Relaxed point defects in LaCuZn (P-62m)

Each is one defect in a periodic cell, named by the atoms that it adds and removes. Nearby atoms may have rearranged, and its site needn't be the most stable one. Unless it was free, the lattice is the bulk crystal's, which may come from another functional.

One La vacancy (Cu18La17Zn18), relaxed in r2SCAN:
53
Lattice="7.2803 0 -8.203 -3.6402 6.305 -8.203 3.6402 6.305 8.203" pbc="T T T"
Zn 4.405 4.994 -14.441
Zn 4.433 7.697 -14.413
Zn 1.848 6.322 -14.296
Cu 3.631 6.309 -12.351
Zn 2.168 6.216 -10.296
Zn 4.443 4.827 -10.241
Zn 4.365 7.762 -10.239
Cu -0.106 5.204 -9.601
La 1.759 8.674 -8.278
La 5.645 2.717 -8.168
La 1.947 3.765 -8.164
Cu 3.708 6.305 -8.19
La 6.737 6.324 -8.162
Cu -1.58 6.594 -8.245
La 5.597 9.919 -8.203
Cu -0.219 5.257 -6.731
Cu -0.226 7.768 -6.385
Cu 7.41 4.146 -6.184
Zn 4.318 7.785 -6.163
Cu 7.312 8.532 -6.202
Cu 3.537 2.097 -6.128
Zn 4.351 4.906 -6.147
Zn 2.009 6.351 -6.077
Cu 3.464 10.469 -6.146
La 5.746 2.651 -4.169
La 6.665 6.333 -4.201
La 2.043 3.716 -4.125
Cu 3.607 6.336 -4.078
La 2.076 9.004 -4.059
La 5.675 10.009 -4.1
La -0.633 6.303 -3.936
Cu 7.167 4.13 -2.083
Zn 4.478 4.88 -2.075
Zn 9.153 6.326 -2.117
Cu 7.227 8.439 -2.082
Zn 0.656 1.402 -1.973
Cu -0.008 4.139 -1.998
Zn 2.029 6.326 -2.012
Zn 4.503 7.631 -2.049
Cu 0.048 8.485 -1.951
Zn 0.802 11.337 -1.909
La 2.184 3.547 -0.056
Cu 3.64 6.301 -0.009
La 6.706 6.258 -0.04
Cu 10.57 6.321 0.022
La 2.212 9.112 0.011
Zn 4.526 4.915 2.02
Zn 2.062 6.286 2.03
Zn 4.513 7.609 2.045
La 2.164 8.972 4.026
La 2.201 3.676 4.103
Cu 3.638 6.315 4.129
La 6.657 6.404 4.243

One Cu vacancy (Cu17La18Zn18), relaxed in r2SCAN:
53
Lattice="7.2803 0 -8.203 -3.6402 6.305 -8.203 3.6402 6.305 8.203" pbc="T T T"
Zn 4.462 4.835 -14.362
Zn 4.481 7.575 -14.359
Zn 2.004 6.311 -14.348
Cu 3.64 6.295 -12.297
Zn 2.016 6.331 -10.275
Zn 4.468 7.725 -10.256
Zn 4.474 4.897 -10.236
La 5.776 2.667 -8.166
La 2.121 3.667 -8.235
La -0.596 6.308 -8.235
Cu 3.642 6.322 -8.212
La 6.702 6.274 -8.166
La 2.11 8.951 -8.201
La 5.755 9.962 -8.201
Cu 3.637 2.112 -6.155
Cu 0 4.203 -6.169
Zn 4.32 4.942 -6.156
Zn 1.956 6.328 -6.159
Cu -0.007 8.399 -6.155
Cu 7.291 8.404 -6.155
Zn 4.464 7.719 -6.145
Cu 3.64 10.508 -6.136
La 5.789 2.672 -4.139
La 2.111 3.662 -4.088
La -0.587 6.303 -4.088
Cu 3.632 6.311 -4.094
La 6.699 6.261 -4.139
La 2.094 8.939 -4.097
La 5.772 9.953 -4.097
Cu 3.66 2.143 -2.053
Cu 7.28 4.203 -2.07
Zn 4.456 4.878 -2.053
Zn 9.277 6.312 -2.053
Zn 4.474 7.698 -2.072
Cu -0.046 8.403 -2.053
Cu 7.306 8.368 -2.053
Cu 3.64 10.508 -2.068
Zn 0.79 11.191 -2.072
Zn 0.803 1.426 -2.033
Cu 0 4.203 -2.017
Zn 2.004 6.287 -2.033
La 2.083 3.669 0.038
Cu 3.654 6.295 -0.009
La 6.697 6.308 0.003
Cu 10.905 6.299 -0.009
La 2.116 8.939 -0.032
Zn 2.12 6.398 2.047
Zn 4.502 7.752 2.044
Zn 4.453 4.885 2.058
La 2.072 3.678 4.064
Cu 3.649 6.31 4.109
La 6.695 6.327 4.106
La 2.115 8.95 4.116

One Zn vacancy (Cu18La18Zn17), relaxed in r2SCAN:
53
Lattice="7.2803 0 -8.203 -3.6402 6.305 -8.203 3.6402 6.305 8.203" pbc="T T T"
Zn 1.924 6.305 -14.359
Zn 4.296 7.683 -14.353
Zn 4.443 4.915 -14.339
Cu 3.61 6.319 -12.292
Zn 4.452 4.932 -10.275
Zn 4.43 7.751 -10.251
Zn 1.99 6.343 -10.233
La 5.731 2.658 -8.23
La 2.098 3.726 -8.206
Cu 3.649 6.336 -8.197
La 6.688 6.324 -8.207
La 5.724 9.975 -8.18
La -0.584 6.355 -8.149
La 2.057 8.926 -8.136
Cu 3.614 2.104 -6.167
Zn 4.479 4.899 -6.153
Cu -0.006 4.24 -6.144
Cu 7.248 4.214 -6.149
Cu 2.13 6.17 -6.149
Zn 4.412 7.712 -6.136
Cu 7.27 8.419 -6.12
Cu 3.597 10.548 -6.149
La 2.048 8.918 -4.166
La 5.722 2.661 -4.083
La 2.102 3.712 -4.114
Cu 3.648 6.321 -4.091
La 6.689 6.3 -4.077
La -0.593 6.371 -4.142
La 5.706 9.991 -4.096
Cu 0.014 4.26 -2.053
Zn 9.29 6.295 -2.06
Zn 4.403 7.754 -2.061
Cu -0.012 8.435 -2.071
Cu 7.25 8.447 -2.06
Cu 3.563 10.51 -2.05
Zn 0.821 1.432 -2.029
Cu 3.613 2.137 -2.007
Cu 7.269 4.16 -2.032
Zn 4.42 4.882 -2.021
Zn 1.986 6.319 -2.048
Zn 0.814 11.197 -2.047
La 2.114 3.654 0.047
Cu 3.6 6.329 -0.005
La 6.656 6.322 -0.044
Cu 10.909 6.304 -0.005
La 2.096 8.975 0.017
Zn 4.467 5.049 2.051
Zn 1.99 6.314 2.066
Zn 4.45 7.788 2.05
La 2.122 3.654 4.077
Cu 3.62 6.331 4.117
La 6.671 6.325 4.14
La 2.115 8.981 4.118
